Relaxed surfaces of TaGaCo6 (Fm-3m)

Miller indices refer to the conventional cell with roughly a = 7.2 Å. A slab's termination, or an adsorbate's site, needn't be the most stable one. Unless it was free, the lattice is the bulk crystal's, which may come from another functional.

A (111) slab (24 Co, 4 Ga and 4 Ta atoms, net moment 0.6 μB), relaxed in r2SCAN with the first 16 atoms held:
32
Lattice="5.0974 0 0 -2.5487 4.4145 0 0 0 29.856" pbc="T T F"
Ga 0 2.943 11.676
Co 1.285 0.742 11.821
Co 3.812 0.742 11.821
Co 2.549 2.93 11.821
Co 0 1.472 13.835
Co -1.274 3.679 13.835
Co 1.274 3.679 13.835
Ta 2.549 1.471 13.955
Ga 0 0 15.901
Co -1.263 2.214 16.046
Co 1.263 2.214 16.046
Co 0 4.402 16.046
Co 1.274 0.736 18.06
Co 3.823 0.736 18.06
Co 2.549 2.943 18.06
Ta 0 2.943 18.18
Ga 2.549 1.471 7.47
Co 0 1.528 7.651
Co -1.226 3.651 7.651
Co 1.226 3.651 7.651
Co 2.549 0.012 9.648
Co 1.285 2.201 9.648
Co 3.813 2.201 9.648
Ta 0 0 9.664
Ga 2.549 1.471 20.094
Co 0 1.435 20.291
Co -1.306 3.697 20.291
Co 1.306 3.697 20.291
Co -1.26 2.216 22.25
Co 1.26 2.216 22.25
Co 0 4.398 22.25
Ta 0 0 22.438

A (331) slab (48 Co, 8 Ga and 8 Ta atoms, net moment 0.1 μB), relaxed in r2SCAN with the first 24 atoms held:
64
Lattice="5.0974 0 0 2.5487 11.2052 0 0 0 28.9904" pbc="T T F"
Co 1.285 3.375 12.444
Co 3.812 3.375 12.444
Ga 2.549 8.864 12.354
Co 5.097 8.965 12.459
Co 5.097 5.373 13.216
Co 3.823 10.975 13.217
Co 6.372 10.975 13.217
Ta 2.549 5.464 13.295
Ga 2.549 1.812 14.019
Co 5.097 1.913 14.123
Co 3.834 7.528 14.109
Co 6.361 7.528 14.109
Co 1.275 3.924 14.881
Co 3.823 3.924 14.881
Co 2.549 9.526 14.881
Ta 5.097 9.617 14.96
Ga 5.097 5.965 15.683
Co 1.263 0.476 15.774
Co 3.834 0.476 15.774
Co 2.549 6.067 15.788
Co 2.549 2.475 16.546
Co 3.823 8.077 16.546
Co 6.372 8.077 16.546
Ta 5.097 2.565 16.625
Co 1.247 2.177 7.778
Co 3.85 2.177 7.778
Co 5.097 4.185 8.287
Ta 2.549 4.379 8.28
Ga 2.549 0.485 9.137
Co 5.097 0.588 9.139
Co 3.845 6.306 9.166
Co 6.35 6.306 9.166
Co 1.318 2.753 9.94
Co 3.779 2.753 9.94
Co 2.549 8.247 9.887
Ta 5.097 8.413 9.89
Co 2.549 4.842 10.784
Ga 5.097 4.753 10.761
Co 3.812 10.384 10.783
Co 6.383 10.384 10.783
Co 3.856 6.874 11.542
Co 6.339 6.874 11.542
Co 2.549 1.253 11.585
Ta 5.097 1.286 11.609
Ga 2.549 10.138 17.333
Co 1.307 4.618 17.424
Co 3.79 4.618 17.424
Co 5.097 10.276 17.481
Co 5.097 6.631 18.192
Co 1.263 1.034 18.251
Co 3.835 1.034 18.251
Ta 2.549 6.698 18.315
Co 5.097 3.187 19.045
Co 3.889 8.807 19.05
Co 6.306 8.807 19.05
Ga 2.549 2.999 19.119
Co 1.221 5.135 19.79
Co 3.876 5.135 19.79
Co 2.549 10.781 19.827
Ta 5.097 11.008 19.943
Co 2.549 7.287 20.732
Ga 5.097 7.108 20.753
Co 3.796 9.269 21.273
Co 6.399 9.269 21.273

A (110) slab (48 Co, 8 Ga and 8 Ta atoms), relaxed in r2SCAN:
64
Lattice="8.949 0 0 -2.9035 8.3379 0 0 0 25.1166" pbc="T T F"
Co 5.225 4.15 7.658
Co -0.701 8.319 7.658
Co 3.68 1.925 7.816
Co 6.702 6.094 7.816
Ta -0.028 0.124 8.655
Ga 6.016 1.917 8.659
Ta 2.995 4.293 8.655
Ga 0.09 6.086 8.659
Co 1.523 2.122 8.807
Co 7.475 4.046 8.759
Co 4.545 6.291 8.807
Co 1.549 8.215 8.759
Co 2.285 0.03 10.018
Co 8.163 2.065 10.024
Co 0.848 4.156 9.95
Co 5.308 4.199 10.018
Co 2.236 6.234 10.024
Co 3.871 8.325 9.95
Co 3.705 2.167 10.057
Co 6.728 6.336 10.057
Co 8.925 0.026 11.219
Co 2.999 4.195 11.219
Ta 4.572 0.074 11.285
Ga 1.445 2.098 11.322
Co 6.042 2.151 11.275
Ta -1.354 4.243 11.285
Co 0.116 6.32 11.275
Ga 4.468 6.267 11.322
Co 2.314 0.044 12.538
Co 8.197 2.104 12.546
Co 5.337 4.213 12.538
Co 2.271 6.273 12.546
Co 6.789 0.044 12.579
Co 3.723 2.104 12.571
Co 0.862 4.213 12.579
Co 6.745 6.273 12.571
Ta 0.098 0.074 13.831
Ga 5.92 2.098 13.794
Co 1.568 2.151 13.841
Ta 3.12 4.243 13.831
Ga -0.006 6.267 13.794
Co 4.591 6.32 13.841
Co 4.45 0.026 13.897
Co 7.473 4.195 13.897
Co 6.759 0.03 15.099
Co 3.688 2.065 15.093
Co 8.18 2.167 15.06
Co 0.833 4.199 15.099
Co 6.711 6.234 15.093
Co 2.254 6.336 15.06
Co 5.323 4.156 15.166
Co -0.604 8.325 15.166
Co 5.997 2.122 16.31
Co 0.071 6.291 16.31
Co 3 4.046 16.357
Co 6.023 8.215 16.357
Ta 4.446 0.124 16.462
Ga 1.542 1.917 16.458
Ta -1.48 4.293 16.462
Ga 4.564 6.086 16.458
Co 8.154 1.925 17.301
Co 2.228 6.094 17.301
Co 0.751 4.15 17.458
Co 3.774 8.319 17.458
